Relaxed surfaces of Sc16Pb4O19F18 (C2)

Miller indices refer to the conventional cell with roughly a = 52.1 Å, b = 5.3 Å, c = 5.2 Å, beta = 95.8°. A slab's termination, or an adsorbate's site, needn't be the most stable one. Unless it was free, the lattice is the bulk crystal's, which may come from another functional.

A (100) slab (18 F, 19 O, 4 Pb and 16 Sc atoms), relaxed in r2SCAN+rVV10:
57
Lattice="5.1641 0 0 0 5.2403 0 0 0 37.8903" pbc="T T F"
Pb 3.788 0.426 7.358
Pb 1.504 3.046 7.358
O 0.044 1.726 8.428
O 0.084 4.346 8.427
O 2.651 1.762 8.856
O 2.641 4.382 8.856
Sc 1.222 0.463 9.625
Sc 4.07 3.083 9.625
F 0.462 2.179 10.892
F 4.826 4.804 10.888
F 2.244 0.408 11.472
F 3.042 3.028 11.472
Sc 1.496 2.151 12.744
Sc 3.796 4.774 12.738
O 0.042 0.842 13.492
O 0.085 3.467 13.47
O 2.673 0.895 13.935
O 2.624 3.52 13.937
Sc 4.088 2.218 14.673
Sc 1.218 4.834 14.676
F 0.615 1.539 15.878
F 4.766 3.946 15.919
F 2.141 4.783 16.548
F 3.069 2.175 16.566
F 4.851 0.333 17.812
Sc 1.438 1.358 17.832
Sc 3.744 3.87 17.782
O 2.582 0.026 18.945
O 2.582 2.649 18.945
O 0 2.828 18.945
F 0.314 0.333 20.078
Sc 3.726 1.358 20.059
Sc 1.42 3.87 20.108
F 2.095 2.175 21.324
F 3.023 4.783 21.342
F 4.549 1.539 22.012
F 0.398 3.946 21.971
Sc 1.076 2.218 23.217
Sc 3.946 4.834 23.215
O 2.491 0.895 23.955
O 2.54 3.52 23.954
O 5.122 0.842 24.399
O 5.08 3.467 24.42
Sc 3.668 2.151 25.146
Sc 1.368 4.774 25.153
F 2.92 0.408 26.418
F 2.122 3.028 26.418
F 4.702 2.179 26.998
F 0.339 4.804 27.002
Sc 3.942 0.463 28.266
Sc 1.094 3.083 28.265
O 2.513 1.762 29.034
O 2.523 4.382 29.035
O 5.12 1.726 29.463
O 5.081 4.346 29.463
Pb 1.376 0.426 30.532
Pb 3.66 3.046 30.532

A (100) slab (36 F, 38 O, 8 Pb and 32 Sc atoms), relaxed in r2SCAN+rVV10 with the first 60 atoms held:
114
Lattice="5.1641 0 0 0 5.2403 0 0 0 63.6189" pbc="T T F"
O 2.582 0.07 18.945
O 2.582 2.692 18.945
O 0 2.831 18.945
Sc 3.732 1.397 20.043
F 0.289 0.332 20.077
Sc 1.421 3.899 20.101
F 2.082 2.187 21.305
F 3.014 4.782 21.334
F 4.535 1.568 21.984
F 0.394 3.954 21.952
Sc 1.069 2.219 23.191
Sc 3.929 4.828 23.193
O 2.479 0.894 23.925
O 2.528 3.518 23.928
O 5.111 0.838 24.351
O 5.067 3.463 24.38
Sc 3.661 2.148 25.099
Sc 1.351 4.772 25.105
F 2.907 0.399 26.37
F 2.113 3.019 26.373
F 4.696 2.164 26.938
F 0.323 4.791 26.942
Sc 3.927 0.452 28.207
Sc 1.088 3.071 28.206
O 2.501 1.748 28.965
O 2.513 4.369 28.965
O 5.107 1.715 29.391
O 5.071 4.335 29.391
Pb 1.361 0.415 30.44
Pb 3.653 3.036 30.44
Pb 3.943 0.415 33.179
Pb 1.071 3.035 33.179
O 2.525 1.715 34.228
O 2.489 4.335 34.228
O 5.083 1.749 34.654
O 5.095 4.369 34.654
Sc 1.344 0.451 35.413
Sc 3.669 3.072 35.412
F 2.109 2.17 36.676
F 2.9 4.784 36.681
F 0.319 0.399 37.246
F 4.689 3.019 37.249
Sc 1.081 2.152 38.514
Sc 3.935 4.768 38.52
O 2.529 0.843 39.239
O 2.485 3.458 39.268
O 5.068 0.898 39.691
O 5.117 3.514 39.694
Sc 3.667 2.208 40.426
Sc 1.362 4.839 40.428
F 3.061 4.188 41.635
F 2.038 1.334 41.667
F 4.582 2.162 42.285
F 0.35 4.807 42.314
Sc 1.011 1.279 43.518
F 2.143 2.952 43.542
Sc 3.864 4.017 43.576
O 5.014 0.072 44.674
O 2.432 0.211 44.674
O 5.014 2.69 44.674
Pb 3.791 0.436 7.359
Pb 1.507 3.056 7.359
O 0.047 1.736 8.429
O 0.086 4.356 8.428
O 2.654 1.772 8.857
O 2.644 4.392 8.857
Sc 1.224 0.473 9.626
Sc 4.072 3.093 9.626
F 0.465 2.191 10.893
F 4.828 4.815 10.888
F 2.247 0.419 11.474
F 3.046 3.039 11.473
Sc 1.499 2.164 12.745
Sc 3.8 4.787 12.738
O 0.045 0.855 13.492
O 0.088 3.48 13.471
O 2.676 0.909 13.936
O 2.628 3.533 13.937
Sc 4.091 2.233 14.674
Sc 1.222 4.847 14.677
F 0.623 1.56 15.873
F 4.77 3.962 15.919
F 2.146 4.798 16.548
F 3.076 2.195 16.57
F 4.862 0.35 17.804
Sc 1.439 1.393 17.83
Sc 3.745 3.9 17.781
Sc 3.851 1.28 45.838
F 2.734 2.97 45.815
Sc 0.993 4.013 45.789
F 4.52 4.815 47.049
F 0.286 2.178 47.071
F 2.826 1.342 47.7
F 1.809 4.18 47.746
Sc 1.21 2.227 48.942
Sc 3.505 4.853 48.945
O 4.968 0.913 49.682
O 4.92 3.53 49.683
O 2.344 0.859 50.148
O 2.387 3.475 50.127
Sc 3.796 2.167 50.881
Sc 0.933 4.785 50.874
F 4.55 0.419 52.146
F 0.185 3.039 52.145
F 2.768 2.195 52.731
F 1.967 4.811 52.726
Sc 3.524 0.473 53.993
Sc 1.207 3.093 53.993
O 4.952 1.772 54.762
O 4.942 4.392 54.762
O 2.346 1.735 55.191
O 2.385 4.356 55.19
Pb 0.925 0.436 56.26
Pb 3.805 3.056 56.259
